Relaxed point defects in Si (Fd-3m)

Each is one defect in a periodic cell, named by the atoms that it adds and removes. Nearby atoms may have rearranged, and its site needn't be the most stable one. Unless it was free, the lattice is the bulk crystal's, which may come from another functional.

As in place of one Si atom (AsSi127, charge +1), relaxed in r2SCAN:
128
Lattice="10.8886 -10.8886 0 10.8886 0 10.8886 0 -10.8886 10.8886" pbc="T T T"
Si 7.485 -6.124 2.045
Si 4.766 -3.404 2.045
Si 10.173 -8.814 2.08
Si 2.076 -0.716 2.08
Si 11.55 -12.94 3.413
Si 8.837 -10.228 3.413
Si 6.123 -7.487 3.402
Si 3.402 -4.765 3.402
Si 10.208 -11.569 4.777
Si 7.484 -8.841 4.764
Si 12.93 -8.847 4.776
Si 4.765 -6.123 4.761
Si 10.203 -6.123 4.764
Si 2.048 -3.405 4.764
Si 7.485 -3.404 4.761
Si 4.766 -0.686 4.764
Si 11.565 -15.653 6.126
Si 8.843 -12.934 6.132
Si 14.29 -12.929 6.127
Si 6.125 -10.213 6.126
Si 11.569 -10.209 6.136
Si 3.404 -7.486 6.122
Si 8.848 -7.487 6.127
Si 6.125 -4.764 6.122
Si 10.21 -14.29 7.488
Si 7.488 -11.568 7.489
Si 12.932 -11.571 7.488
Si 4.768 -8.84 7.482
Si 10.207 -8.845 7.489
Si 15.65 -8.849 7.488
Si 2.05 -6.122 7.482
Si 7.486 -6.123 7.481
Si 12.928 -6.127 7.488
Si 4.765 -3.404 7.481
Si 10.202 -3.405 7.482
Si 7.483 -0.687 7.482
Si 11.553 -18.365 8.839
Si 8.845 -15.65 8.847
Si 14.292 -15.648 8.847
Si 6.128 -12.933 8.847
Si 17.01 -12.931 8.847
Si 3.412 -10.224 8.839
Si 6.13 -7.486 8.847
Si 8.847 -4.767 8.847
Si 11.569 -12.929 8.85
Si 8.849 -10.209 8.85
Si 14.29 -10.208 8.85
Si 11.569 -7.488 8.85
Si 10.21 -17.002 10.21
Si 7.488 -14.289 10.21
Si 12.933 -14.288 10.206
Si 4.776 -11.567 10.21
Si 10.209 -11.568 10.208
Si 15.649 -11.572 10.205
Si 2.085 -8.805 10.169
Si 7.49 -8.845 10.206
Si 12.929 -8.848 10.208
Si 18.362 -8.849 10.209
Si 4.768 -6.121 10.199
Si 10.206 -6.128 10.205
Si 15.65 -6.127 10.209
Si 7.483 -3.406 10.199
Si 12.929 -3.415 10.209
Si 10.165 -0.723 10.17
As 11.57 -21.097 11.563
Si 8.84 -18.368 11.554
Si 14.303 -18.363 11.589
Si 6.125 -15.653 11.566
Si 17.013 -15.653 11.576
Si 11.569 -15.643 11.571
Si 3.409 -12.937 11.554
Si 8.849 -12.929 11.57
Si 14.29 -12.929 11.571
Si 19.724 -12.942 11.591
Si 6.135 -10.208 11.571
Si 11.569 -10.209 11.571
Si 17.003 -10.209 11.57
Si 8.849 -7.487 11.571
Si 14.289 -7.488 11.569
Si 11.568 -4.774 11.57
Si 12.931 -17 12.93
Si 10.207 -14.288 12.932
Si 15.65 -14.29 12.929
Si 7.49 -11.57 12.932
Si 12.93 -11.569 12.929
Si 18.359 -11.57 12.93
Si 4.778 -8.847 12.93
Si 10.209 -8.848 12.929
Si 15.648 -8.846 12.931
Si 7.488 -6.127 12.929
Si 12.932 -6.129 12.931
Si 10.208 -3.418 12.93
Si 14.3 -21.078 14.301
Si 11.588 -18.366 14.301
Si 17.017 -18.37 14.298
Si 8.848 -15.651 14.29
Si 19.731 -15.657 14.298
Si 14.296 -15.649 14.298
Si 6.127 -12.93 14.29
Si 11.571 -12.929 14.292
Si 17.009 -12.936 14.298
Si 8.849 -10.207 14.292
Si 14.29 -10.21 14.292
Si 11.568 -7.488 14.291
Si 10.207 -11.571 15.648
Si 12.932 -8.845 15.648
Si 15.654 -17.012 15.656
Si 12.929 -14.29 15.651
Si 18.373 -14.293 15.655
Si 15.65 -11.568 15.651
Si 7.489 -8.848 15.651
Si 10.209 -6.127 15.651
Si 17.013 -21.092 17.014
Si 14.295 -18.371 17.02
Si 19.732 -18.371 17.014
Si 11.573 -15.653 17.014
Si 17.013 -15.653 17.018
Si 8.847 -12.931 17.011
Si 14.295 -12.934 17.014
Si 11.569 -10.209 17.004
Si 18.374 -17.013 18.376
Si 15.653 -14.292 18.376
Si 12.929 -11.568 18.362
Si 10.21 -8.848 18.362
Si 19.726 -21.08 19.728
Si 17.01 -18.372 19.735
Si 14.294 -15.656 19.735
Si 11.585 -12.939 19.728

As in place of one Si atom (AsSi127, atomic moments summing to 0.2 μB), relaxed in r2SCAN:
128
Lattice="10.8886 -10.8886 0 10.8886 0 10.8886 0 -10.8886 10.8886" pbc="T T T"
Si 7.486 -6.125 2.039
Si 4.764 -3.401 2.039
Si 10.158 -8.792 2.078
Si 2.095 -0.734 2.078
Si 11.561 -12.944 3.414
Si 8.834 -10.215 3.412
Si 6.124 -7.484 3.398
Si 3.405 -4.765 3.398
Si 10.208 -11.57 4.762
Si 7.485 -8.835 4.764
Si 12.932 -8.845 4.763
Si 4.763 -6.126 4.759
Si 10.198 -6.124 4.764
Si 2.055 -3.403 4.764
Si 7.49 -3.399 4.758
Si 4.764 -0.691 4.763
Si 11.568 -15.649 6.127
Si 8.846 -12.932 6.126
Si 14.291 -12.928 6.134
Si 6.129 -10.21 6.127
Si 11.569 -10.208 6.127
Si 3.4 -7.489 6.122
Si 8.849 -7.487 6.134
Si 6.126 -4.763 6.12
Si 10.205 -14.29 7.486
Si 7.487 -11.573 7.486
Si 12.93 -11.568 7.488
Si 4.763 -8.842 7.482
Si 10.209 -8.847 7.488
Si 15.651 -8.843 7.485
Si 2.047 -6.126 7.482
Si 7.485 -6.122 7.483
Si 12.934 -6.127 7.486
Si 4.767 -3.405 7.483
Si 10.205 -3.399 7.482
Si 7.489 -0.684 7.482
Si 11.555 -18.368 8.843
Si 8.841 -15.648 8.85
Si 14.286 -15.647 8.849
Si 11.566 -12.929 8.848
Si 17.008 -12.923 8.848
Si 3.409 -10.223 8.842
Si 8.848 -10.212 8.849
Si 14.29 -10.204 8.848
Si 6.131 -7.491 8.849
Si 11.573 -7.487 8.849
Si 8.855 -4.769 8.848
Si 6.129 -12.935 8.85
Si 10.203 -17.008 10.203
Si 7.484 -14.293 10.21
Si 12.927 -14.286 10.209
Si 4.77 -11.573 10.203
Si 10.207 -11.571 10.208
Si 15.648 -11.566 10.208
Si 7.491 -8.85 10.209
Si 2.083 -8.806 10.167
Si 12.933 -8.844 10.208
Si 18.369 -8.841 10.203
Si 4.768 -6.121 10.195
Si 10.212 -6.13 10.209
Si 15.655 -6.123 10.21
Si 7.482 -3.406 10.193
Si 12.936 -3.408 10.203
Si 10.167 -0.724 10.165
As 11.568 -21.099 11.576
Si 8.837 -18.363 11.558
Si 14.302 -18.362 11.584
Si 6.124 -15.653 11.577
Si 11.565 -15.652 11.57
Si 17.014 -15.652 11.577
Si 3.414 -12.94 11.557
Si 8.845 -12.932 11.569
Si 14.289 -12.927 11.574
Si 19.723 -12.942 11.583
Si 6.127 -10.212 11.57
Si 11.569 -10.208 11.568
Si 17.012 -10.204 11.569
Si 8.85 -7.488 11.574
Si 14.294 -7.484 11.569
Si 11.573 -4.765 11.569
Si 12.931 -17.006 12.929
Si 10.206 -14.288 12.927
Si 15.649 -14.289 12.932
Si 7.489 -11.572 12.927
Si 12.928 -11.567 12.93
Si 18.367 -11.569 12.929
Si 4.771 -8.846 12.927
Si 10.21 -8.849 12.93
Si 15.65 -8.844 12.927
Si 7.488 -6.128 12.932
Si 12.933 -6.127 12.926
Si 10.207 -3.409 12.929
Si 14.304 -21.088 14.301
Si 11.578 -18.36 14.303
Si 17.014 -18.375 14.298
Si 8.847 -15.652 14.287
Si 14.291 -15.651 14.299
Si 19.735 -15.654 14.298
Si 6.126 -12.93 14.288
Si 11.568 -12.931 14.291
Si 17.012 -12.931 14.298
Si 8.847 -10.209 14.292
Si 14.292 -10.208 14.291
Si 11.57 -7.485 14.291
Si 10.211 -11.567 15.647
Si 12.929 -8.848 15.647
Si 15.653 -17.013 15.652
Si 12.927 -14.289 15.653
Si 18.373 -14.293 15.653
Si 15.65 -11.567 15.652
Si 7.488 -8.85 15.652
Si 10.211 -6.127 15.652
Si 17.008 -21.095 17.016
Si 14.293 -18.372 17.016
Si 19.732 -18.371 17.015
Si 11.57 -15.657 17.017
Si 17.012 -15.654 17.02
Si 8.851 -12.926 17.011
Si 14.295 -12.934 17.015
Si 11.569 -10.208 17.015
Si 18.375 -17.014 18.376
Si 15.653 -14.291 18.377
Si 12.933 -11.573 18.364
Si 10.206 -8.843 18.365
Si 19.73 -21.082 19.732
Si 17.008 -18.368 19.737
Si 14.297 -15.658 19.737
Si 11.584 -12.936 19.732

V in place of one Si atom (Si53V, charge +1, atomic moments summing to 3.1 μB), relaxed in HSE06:
54
Lattice="8.1664 -8.1664 0 8.1664 0 8.1664 0 -8.1664 8.1664" pbc="T T T"
Si 4.759 -3.392 2.053
Si 7.303 -5.937 2.23
Si 2.189 -0.826 2.187
Si 8.815 -10.243 3.418
Si 6.083 -7.522 3.431
Si 3.394 -4.771 3.388
Si 7.494 -8.844 4.765
Si 4.739 -6.116 4.773
Si 10.214 -6.129 4.766
Si 2.051 -3.42 4.767
Si 7.475 -3.383 4.766
Si 4.78 -0.69 4.762
Si 8.852 -12.94 6.125
Si 6.126 -10.209 6.115
Si 11.569 -10.206 6.115
Si 3.388 -7.481 6.13
Si 8.852 -7.485 6.123
Si 6.133 -4.771 6.116
Si 7.44 -0.731 7.422
Si 7.508 -11.553 7.463
Si 4.779 -8.829 7.462
Si 10.214 -8.846 7.471
Si 2.036 -6.129 7.472
Si 7.492 -6.125 7.474
Si 12.923 -6.139 7.469
Si 4.76 -3.412 7.459
Si 10.203 -3.415 7.466
Si 6.107 -12.901 8.79
Si 11.567 -12.939 8.8
Si 3.421 -10.217 8.788
Si 8.858 -10.203 8.84
Si 14.281 -10.226 8.812
Si 6.13 -7.48 8.84
Si 11.568 -7.489 8.841
Si 8.848 -4.766 8.84
V 8.785 -15.65 9.031
Si 10.236 -11.563 10.17
Si 12.932 -8.859 10.175
Si 7.499 -8.837 10.186
Si 4.772 -6.103 10.174
Si 10.206 -6.13 10.19
Si 7.476 -3.408 10.179
Si 11.607 -15.613 11.576
Si 8.9 -12.89 11.585
Si 14.296 -12.929 11.561
Si 6.14 -10.191 11.55
Si 11.576 -10.207 11.559
Si 8.852 -7.487 11.562
Si 12.935 -11.568 12.913
Si 10.221 -8.839 12.912
Si 7.498 -6.117 12.911
Si 14.303 -15.636 14.275
Si 11.579 -12.928 14.283
Si 8.871 -10.198 14.28

V in place of one Si atom (Si53V, atomic moments summing to 2.5 μB), relaxed in HSE06:
54
Lattice="8.1664 -8.1664 0 8.1664 0 8.1664 0 -8.1664 8.1664" pbc="T T T"
Si 4.765 -3.401 2.05
Si 7.315 -5.953 2.158
Si 2.212 -0.85 2.156
Si 8.832 -10.248 3.41
Si 6.082 -7.497 3.411
Si 3.393 -4.772 3.402
Si 7.493 -8.838 4.741
Si 10.205 -6.13 4.741
Si 4.738 -6.133 4.781
Si 2.033 -3.426 4.78
Si 7.496 -3.38 4.778
Si 4.788 -0.671 4.779
Si 8.861 -12.959 6.139
Si 6.127 -10.204 6.096
Si 11.576 -10.214 6.112
Si 3.372 -7.467 6.141
Si 8.848 -7.484 6.113
Si 6.118 -4.757 6.112
Si 7.505 -11.551 7.447
Si 4.778 -8.827 7.448
Si 12.92 -6.141 7.449
Si 10.193 -3.415 7.448
Si 10.213 -8.848 7.463
Si 1.997 -6.166 7.52
Si 7.484 -6.12 7.463
Si 4.763 -3.403 7.482
Si 7.524 -0.644 7.513
Si 6.094 -12.895 8.771
Si 11.558 -12.94 8.789
Si 3.437 -10.239 8.771
Si 8.851 -10.202 8.836
Si 14.3 -10.2 8.792
Si 6.129 -7.482 8.836
Si 11.565 -7.486 8.836
Si 8.846 -4.767 8.836
V 8.839 -15.659 9.141
Si 10.229 -11.567 10.17
Si 12.933 -8.859 10.17
Si 7.493 -8.84 10.193
Si 4.764 -6.106 10.17
Si 10.203 -6.128 10.195
Si 7.472 -3.401 10.171
Si 11.611 -15.637 11.572
Si 8.867 -12.89 11.572
Si 14.299 -12.935 11.552
Si 6.137 -10.196 11.567
Si 11.565 -10.199 11.552
Si 8.848 -7.486 11.572
Si 12.931 -11.567 12.897
Si 10.213 -8.845 12.925
Si 7.487 -6.121 12.924
Si 14.322 -15.665 14.302
Si 11.569 -12.932 14.264
Si 8.837 -10.18 14.301

Sb in place of one Si atom (SbSi127, charge +1), relaxed in r2SCAN:
128
Lattice="10.8886 -10.8886 0 10.8886 0 10.8886 0 -10.8886 10.8886" pbc="T T T"
Si 7.473 -6.111 2.045
Si 4.778 -3.415 2.045
Si 10.098 -8.737 2.158
Si 2.152 -0.79 2.158
Si 11.551 -12.962 3.436
Si 8.814 -10.226 3.436
Si 6.123 -7.486 3.403
Si 3.402 -4.765 3.403
Si 10.21 -11.567 4.78
Si 7.473 -8.842 4.777
Si 12.929 -8.848 4.779
Si 4.765 -6.124 4.76
Si 10.204 -6.11 4.777
Si 2.047 -3.416 4.777
Si 7.486 -3.403 4.761
Si 4.778 -0.685 4.777
Si 11.565 -15.652 6.126
Si 8.843 -12.934 6.133
Si 14.291 -12.929 6.129
Si 6.125 -10.212 6.126
Si 11.569 -10.208 6.14
Si 3.404 -7.485 6.121
Si 8.848 -7.486 6.129
Si 6.125 -4.764 6.123
Si 10.211 -14.29 7.488
Si 7.487 -11.566 7.488
Si 12.933 -11.571 7.49
Si 4.78 -8.839 7.47
Si 10.206 -8.844 7.49
Si 15.651 -8.849 7.488
Si 2.049 -6.109 7.47
Si 7.486 -6.123 7.482
Si 12.928 -6.126 7.488
Si 4.765 -3.403 7.482
Si 10.201 -3.417 7.47
Si 7.471 -0.687 7.47
Si 11.557 -18.341 8.816
Si 8.845 -15.649 8.848
Si 14.292 -15.646 8.847
Si 6.128 -12.932 8.847
Si 17.009 -12.93 8.847
Si 3.437 -10.221 8.816
Si 6.131 -7.485 8.847
Si 8.847 -4.768 8.847
Si 11.568 -12.929 8.85
Si 8.849 -10.209 8.85
Si 14.29 -10.207 8.851
Si 11.57 -7.487 8.851
Si 2.165 -8.724 10.092
Si 10.088 -0.8 10.095
Si 10.212 -17 10.212
Si 7.488 -14.289 10.21
Si 12.933 -14.286 10.206
Si 4.777 -11.565 10.212
Si 10.209 -11.568 10.209
Si 15.648 -11.572 10.206
Si 7.491 -8.844 10.206
Si 12.929 -8.848 10.21
Si 18.362 -8.85 10.211
Si 4.78 -6.109 10.199
Si 10.205 -6.129 10.206
Si 15.651 -6.126 10.21
Si 7.471 -3.417 10.2
Si 12.927 -3.415 10.211
Sb 11.572 -21.094 11.56
Si 8.817 -18.345 11.559
Si 14.327 -18.339 11.589
Si 6.125 -15.652 11.566
Si 17.013 -15.652 11.575
Si 11.569 -15.639 11.571
Si 3.433 -12.96 11.559
Si 19.7 -12.965 11.59
Si 8.849 -12.929 11.57
Si 14.291 -12.929 11.573
Si 6.139 -10.208 11.571
Si 11.569 -10.208 11.572
Si 17 -10.208 11.57
Si 8.848 -7.486 11.573
Si 14.29 -7.487 11.57
Si 11.569 -4.777 11.57
Si 12.929 -16.997 12.929
Si 10.207 -14.286 12.933
Si 15.652 -14.29 12.928
Si 7.492 -11.57 12.933
Si 12.93 -11.568 12.93
Si 18.357 -11.567 12.929
Si 4.781 -8.848 12.929
Si 10.209 -8.847 12.93
Si 15.648 -8.845 12.933
Si 7.487 -6.125 12.929
Si 12.932 -6.129 12.933
Si 10.21 -3.419 12.929
Si 14.324 -21.079 14.325
Si 17.017 -18.369 14.299
Si 11.586 -18.342 14.325
Si 19.731 -15.656 14.299
Si 8.848 -15.65 14.291
Si 14.296 -15.648 14.299
Si 6.128 -12.929 14.291
Si 11.571 -12.929 14.293
Si 17.009 -12.935 14.299
Si 8.848 -10.205 14.293
Si 14.29 -10.21 14.293
Si 11.567 -7.486 14.293
Si 10.206 -11.571 15.647
Si 12.933 -8.844 15.648
Si 15.654 -17.012 15.657
Si 12.93 -14.29 15.653
Si 18.373 -14.292 15.656
Si 15.651 -11.568 15.653
Si 7.488 -8.847 15.653
Si 10.209 -6.126 15.653
Si 17.013 -21.092 17.015
Si 14.295 -18.371 17.022
Si 19.732 -18.371 17.015
Si 11.574 -15.652 17.015
Si 17.013 -15.653 17.02
Si 8.846 -12.931 17.009
Si 14.295 -12.934 17.015
Si 11.569 -10.208 17.002
Si 18.374 -17.013 18.378
Si 15.653 -14.291 18.378
Si 12.927 -11.566 18.362
Si 10.212 -8.85 18.362
Si 19.702 -21.084 19.705
Si 17.01 -18.372 19.736
Si 14.293 -15.656 19.736
Si 11.581 -12.963 19.705

Sb in place of one Si atom (SbSi53, charge +1), loosely relaxed in HSE06:
54
Lattice="8.1664 -8.1664 0 8.1664 0 8.1664 0 -8.1664 8.1664" pbc="T T T"
Si 4.766 -3.401 2.033
Si 7.397 -6.038 2.133
Si 2.13 -0.767 2.133
Si 8.826 -10.225 3.421
Si 6.107 -7.508 3.421
Si 3.402 -4.764 3.393
Si 4.769 -6.116 4.748
Si 2.05 -3.397 4.748
Si 7.482 -3.403 4.749
Si 4.763 -0.684 4.75
Si 7.486 -8.847 4.772
Si 10.208 -6.125 4.771
Si 8.839 -12.903 6.099
Si 6.124 -10.211 6.135
Si 11.566 -10.202 6.123
Si 3.43 -7.494 6.1
Si 8.846 -7.485 6.131
Si 6.131 -4.767 6.122
Si 2.158 -6.009 7.376
Si 7.374 -0.791 7.381
Si 7.494 -11.564 7.487
Si 4.771 -8.84 7.486
Si 10.208 -8.845 7.479
Si 7.487 -6.124 7.48
Si 12.924 -6.13 7.486
Si 4.766 -3.4 7.466
Si 10.202 -3.406 7.486
Sb 8.85 -15.649 8.822
Si 6.107 -12.913 8.836
Si 3.421 -10.224 8.837
Si 8.849 -10.2 8.848
Si 6.133 -7.484 8.847
Si 11.562 -7.488 8.848
Si 8.845 -4.768 8.848
Si 11.597 -12.903 8.868
Si 14.265 -10.232 8.87
Si 10.207 -11.557 10.201
Si 7.489 -8.844 10.201
Si 12.917 -8.846 10.203
Si 4.778 -6.125 10.201
Si 10.208 -6.124 10.199
Si 7.487 -3.414 10.203
Si 11.588 -15.631 11.587
Si 8.866 -12.912 11.588
Si 14.29 -12.928 11.581
Si 6.127 -10.205 11.561
Si 11.569 -10.21 11.58
Si 8.849 -7.484 11.563
Si 12.93 -11.568 12.935
Si 10.204 -8.84 12.92
Si 7.493 -6.129 12.919
Si 14.267 -15.641 14.268
Si 11.569 -12.928 14.3
Si 8.856 -10.231 14.268

Sb in place of one Si atom (SbSi53, atomic moments summing to 0.1 μB), loosely relaxed in HSE06:
54
Lattice="8.1664 -8.1664 0 8.1664 0 8.1664 0 -8.1664 8.1664" pbc="T T T"
Si 4.766 -3.394 2.033
Si 7.385 -6.02 2.13
Si 2.141 -0.77 2.128
Si 8.828 -10.216 3.423
Si 6.108 -7.5 3.424
Si 3.404 -4.755 3.403
Si 4.77 -6.11 4.749
Si 2.047 -3.389 4.749
Si 7.486 -8.84 4.764
Si 10.208 -6.117 4.762
Si 7.482 -3.397 4.751
Si 4.762 -0.677 4.751
Si 8.837 -12.897 6.104
Si 6.125 -10.201 6.136
Si 11.566 -10.196 6.128
Si 3.43 -7.489 6.103
Si 8.847 -7.479 6.129
Si 6.13 -4.76 6.129
Si 2.159 -6.002 7.369
Si 7.375 -0.784 7.374
Si 7.489 -11.557 7.483
Si 4.771 -8.837 7.482
Si 10.208 -8.84 7.477
Si 7.487 -6.117 7.478
Si 12.923 -6.119 7.483
Si 4.766 -3.393 7.469
Si 10.206 -3.399 7.483
Sb 8.849 -15.641 8.829
Si 6.105 -12.904 8.84
Si 3.423 -10.219 8.84
Si 8.846 -10.195 8.849
Si 6.131 -7.479 8.849
Si 11.563 -7.479 8.849
Si 8.847 -4.761 8.85
Si 11.595 -12.899 8.87
Si 14.269 -10.222 8.873
Si 10.207 -11.552 10.199
Si 7.486 -8.841 10.198
Si 12.919 -8.84 10.201
Si 4.775 -6.118 10.199
Si 10.211 -6.114 10.199
Si 7.487 -3.405 10.201
Si 11.588 -15.628 11.59
Si 8.863 -12.905 11.591
Si 14.291 -12.923 11.582
Si 6.125 -10.199 11.569
Si 11.567 -10.202 11.582
Si 8.847 -7.478 11.563
Si 12.931 -11.561 12.932
Si 10.205 -8.834 12.916
Si 7.491 -6.12 12.916
Si 14.268 -15.633 14.273
Si 11.569 -12.922 14.3
Si 8.857 -10.223 14.272

Se in place of one Si atom (SeSi127, charge +2), relaxed in r2SCAN:
128
Lattice="10.8886 -10.8886 0 10.8886 0 10.8886 0 -10.8886 10.8886" pbc="T T T"
Si 10.122 -8.765 2.135
Si 7.481 -6.121 2.051
Si 4.768 -3.408 2.051
Si 2.126 -0.766 2.136
Si 11.53 -12.951 3.424
Si 8.826 -10.248 3.424
Si 6.12 -7.489 3.4
Si 3.4 -4.768 3.4
Si 10.207 -11.571 4.793
Si 7.481 -8.835 4.768
Si 12.929 -8.848 4.791
Si 4.765 -6.123 4.759
Si 10.195 -6.121 4.767
Si 2.054 -3.408 4.768
Si 7.484 -3.405 4.759
Si 4.768 -0.694 4.768
Si 11.558 -15.653 6.126
Si 8.838 -12.939 6.138
Si 14.288 -12.928 6.13
Si 6.124 -10.22 6.126
Si 11.568 -10.209 6.146
Si 3.402 -7.486 6.117
Si 8.849 -7.49 6.13
Si 6.124 -4.764 6.119
Si 10.211 -14.29 7.492
Si 7.488 -11.567 7.492
Si 12.932 -11.573 7.493
Si 15.648 -8.852 7.492
Si 4.772 -8.832 7.476
Si 10.205 -8.845 7.493
Si 2.057 -6.117 7.477
Si 7.484 -6.123 7.477
Si 12.925 -6.129 7.492
Si 4.766 -3.405 7.477
Si 10.193 -3.411 7.477
Si 7.477 -0.696 7.477
Si 11.538 -18.355 8.829
Si 8.841 -15.648 8.846
Si 14.291 -15.644 8.847
Si 6.13 -12.937 8.846
Si 17.004 -12.93 8.846
Si 3.423 -10.24 8.828
Si 6.134 -7.487 8.847
Si 8.847 -4.773 8.846
Si 11.567 -12.928 8.852
Si 8.85 -10.21 8.852
Si 14.287 -10.208 8.853
Si 11.569 -7.49 8.853
Si 2.141 -8.749 10.117
Si 10.107 -0.78 10.119
Si 10.211 -16.991 10.212
Si 7.489 -14.288 10.212
Si 12.934 -14.285 10.205
Si 4.787 -11.566 10.212
Si 10.21 -11.568 10.21
Si 15.644 -11.574 10.205
Si 18.35 -8.851 10.212
Si 7.493 -8.843 10.205
Si 12.927 -8.85 10.21
Si 4.772 -6.117 10.189
Si 10.203 -6.132 10.205
Si 15.647 -6.13 10.212
Si 7.477 -3.411 10.189
Si 12.926 -3.426 10.212
Si 8.831 -18.361 11.541
Si 3.417 -12.946 11.541
Se 11.57 -21.095 11.554
Si 14.315 -18.351 11.608
Si 6.124 -15.654 11.562
Si 17.013 -15.653 11.583
Si 11.57 -15.634 11.571
Si 19.71 -12.955 11.611
Si 8.85 -12.928 11.57
Si 14.288 -12.929 11.573
Si 6.144 -10.207 11.571
Si 11.568 -10.209 11.571
Si 16.992 -10.21 11.571
Si 8.849 -7.489 11.573
Si 14.287 -7.49 11.57
Si 11.567 -4.784 11.571
Si 12.93 -16.987 12.931
Si 10.206 -14.284 12.933
Si 15.647 -14.289 12.929
Si 7.494 -11.571 12.933
Si 12.928 -11.568 12.928
Si 18.344 -11.571 12.932
Si 4.792 -8.847 12.931
Si 10.209 -8.849 12.928
Si 15.644 -8.846 12.933
Si 7.489 -6.129 12.929
Si 12.931 -6.133 12.934
Si 10.206 -3.432 12.932
Si 14.31 -21.06 14.312
Si 11.605 -18.357 14.312
Si 17.02 -18.366 14.304
Si 19.725 -15.661 14.305
Si 8.849 -15.649 14.288
Si 14.299 -15.646 14.304
Si 6.128 -12.929 14.288
Si 11.571 -12.929 14.291
Si 17.004 -12.941 14.305
Si 8.849 -10.206 14.291
Si 14.287 -10.212 14.291
Si 11.566 -7.489 14.291
Si 10.205 -11.573 15.644
Si 12.932 -8.845 15.644
Si 15.653 -17.012 15.659
Si 12.928 -14.287 15.651
Si 18.371 -14.294 15.659
Si 15.646 -11.568 15.651
Si 7.49 -8.849 15.651
Si 10.209 -6.131 15.651
Si 17.012 -21.087 17.015
Si 14.297 -18.368 17.026
Si 19.727 -18.369 17.014
Si 11.578 -15.654 17.014
Si 17.012 -15.654 17.022
Si 8.846 -12.931 17.006
Si 14.297 -12.939 17.014
Si 11.568 -10.209 16.995
Si 18.372 -17.014 18.379
Si 15.652 -14.293 18.379
Si 12.926 -11.567 18.351
Si 10.21 -8.851 18.351
Si 19.714 -21.067 19.718
Si 17.005 -18.371 19.734
Si 14.295 -15.659 19.734
Si 11.598 -12.951 19.718

Se in place of one Si atom (SeSi127), relaxed in r2SCAN:
128
Lattice="10.8886 -10.8886 0 10.8886 0 10.8886 0 -10.8886 10.8886" pbc="T T T"
Si 7.479 -6.119 2.039
Si 4.77 -3.409 2.039
Si 10.059 -8.685 2.147
Si 2.198 -0.831 2.144
Si 11.566 -12.949 3.416
Si 8.83 -10.21 3.415
Si 6.129 -7.487 3.403
Si 3.402 -4.76 3.402
Si 10.209 -11.569 4.756
Si 7.482 -8.848 4.769
Si 12.932 -8.845 4.754
Si 4.764 -6.124 4.759
Si 10.207 -6.12 4.771
Si 2.041 -3.407 4.769
Si 7.486 -3.403 4.759
Si 4.768 -0.682 4.77
Si 11.566 -15.654 6.134
Si 8.848 -12.931 6.122
Si 14.286 -12.926 6.125
Si 6.124 -10.212 6.134
Si 11.571 -10.207 6.118
Si 3.404 -7.485 6.129
Si 8.851 -7.491 6.125
Si 6.124 -4.764 6.128
Si 10.205 -14.289 7.486
Si 7.488 -11.573 7.486
Si 12.929 -11.567 7.485
Si 4.761 -8.845 7.488
Si 10.211 -8.849 7.485
Si 15.65 -8.843 7.485
Si 2.044 -6.128 7.489
Si 7.489 -6.128 7.483
Si 12.933 -6.128 7.484
Si 4.761 -3.4 7.483
Si 10.205 -3.401 7.488
Si 7.488 -0.684 7.488
Si 11.546 -18.37 8.837
Si 14.291 -15.654 8.849
Si 8.839 -15.647 8.845
Si 6.13 -12.939 8.846
Si 11.567 -12.928 8.847
Si 17.015 -12.932 8.85
Si 3.408 -10.231 8.837
Si 8.849 -10.211 8.847
Si 14.29 -10.206 8.846
Si 6.123 -7.486 8.849
Si 11.572 -7.488 8.847
Si 8.846 -4.762 8.85
Si 2.111 -8.776 10.117
Si 10.129 -0.763 10.098
Si 10.201 -17.004 10.199
Si 7.483 -14.294 10.211
Si 12.929 -14.291 10.203
Si 4.774 -11.576 10.199
Si 10.207 -11.571 10.208
Si 15.652 -11.569 10.203
Si 7.487 -8.848 10.203
Si 12.931 -8.847 10.207
Si 18.368 -8.839 10.198
Si 4.762 -6.127 10.209
Si 10.209 -6.126 10.203
Si 15.654 -6.123 10.209
Si 7.487 -3.402 10.21
Si 12.938 -3.41 10.198
Si 8.812 -18.337 11.547
Si 3.44 -12.966 11.546
Se 11.566 -21.101 11.578
Si 14.292 -18.374 11.59
Si 6.123 -15.654 11.581
Si 17.013 -15.653 11.583
Si 11.565 -15.65 11.566
Si 8.845 -12.932 11.57
Si 14.29 -12.929 11.566
Si 19.734 -12.932 11.588
Si 6.128 -10.213 11.566
Si 11.569 -10.209 11.571
Si 17.01 -10.203 11.564
Si 8.849 -7.488 11.566
Si 14.293 -7.485 11.568
Si 11.575 -4.767 11.565
Si 12.926 -17.006 12.93
Si 10.206 -14.291 12.93
Si 15.648 -14.288 12.931
Si 7.486 -11.571 12.93
Si 12.931 -11.571 12.929
Si 18.368 -11.562 12.929
Si 4.772 -8.852 12.93
Si 10.207 -8.847 12.929
Si 15.652 -8.844 12.93
Si 7.49 -6.129 12.931
Si 12.934 -6.126 12.929
Si 10.214 -3.409 12.929
Si 14.314 -21.094 14.306
Si 17.014 -18.376 14.294
Si 11.573 -18.349 14.308
Si 8.848 -15.657 14.291
Si 14.29 -15.652 14.295
Si 19.737 -15.653 14.293
Si 6.12 -12.929 14.291
Si 11.569 -12.931 14.292
Si 17.014 -12.929 14.293
Si 8.846 -10.208 14.292
Si 14.291 -10.208 14.291
Si 11.57 -7.486 14.291
Si 15.651 -17.015 15.649
Si 18.376 -14.291 15.649
Si 12.925 -14.294 15.653
Si 10.205 -11.572 15.651
Si 15.653 -11.567 15.652
Si 7.483 -8.852 15.653
Si 12.935 -8.843 15.651
Si 10.211 -6.125 15.651
Si 17.012 -21.097 17.024
Si 14.291 -18.374 17.011
Si 19.732 -18.373 17.008
Si 11.567 -15.653 17.024
Si 17.013 -15.653 17.012
Si 8.846 -12.931 17.017
Si 14.293 -12.935 17.008
Si 11.569 -10.208 17.005
Si 18.374 -17.013 18.371
Si 15.653 -14.292 18.371
Si 12.933 -11.572 18.357
Si 10.205 -8.845 18.357
Si 19.727 -21.076 19.72
Si 17.007 -18.368 19.733
Si 14.298 -15.66 19.733
Si 11.591 -12.94 19.719
